Relaxed crystal structures

Ba3Zn2P4 (C2/m), relaxed in r2SCAN:
{"group": "C2/m", "cell": {"a": 16.582, "b": 4.37, "c": 7.043, "beta": 113.85}, "sites": [["Ba", "2a", 0, 0, 0], ["Ba", "4i", 0.1444, 0, 0.5792], ["Zn", "4i", 0.3294, 0, 0.0417], ["P", "4i", 0.2058, 0, 0.1535], ["P", "4i", 0.4872, 0, 0.3308]]}
